Relaxed crystal structures

Zr3SbN (Cmcm), relaxed in r2SCAN:
{"group": "Cmcm", "cell": {"a": 3.566, "b": 11.612, "c": 8.803}, "sites": [["Zr", "4c", 0, 0.0471, 0.25], ["Zr", "8f", 0, 0.3752, 0.0472], ["Sb", "4c", 0, 0.746, 0.25], ["N", "4a", 0, 0, 0]]}

Zr4BN (Imma), relaxed in r2SCAN:
{"group": "Imma", "cell": {"a": 6.631, "b": 6.743, "c": 9.462}, "sites": [["Zr", "8h", 0, 0.0185, 0.2461], ["Zr", "8i", 0.2456, 0.25, 0.0088], ["B", "4a", 0, 0, 0], ["N", "4c", 0.25, 0.25, 0.25]]}

Zr4BN (I-4m2), relaxed in r2SCAN:
{"group": "I-4m2", "cell": {"a": 4.648, "c": 9.744}, "sites": [["B", "2a", 0, 0, 0], ["N", "2c", 0, 0.5, 0.25], ["Zr", "4e", 0, 0, 0.2421], ["Zr", "4f", 0, 0.5, 0.0166]]}

Zr6N (R-3), relaxed in r2SCAN:
{"group": "R-3", "cell": {"a": 5.667, "c": 15.569}, "sites": [["N", "3a", 0, 0, 0], ["Zr", "18f", 0.3248, -0.0003, 0.0839]]}
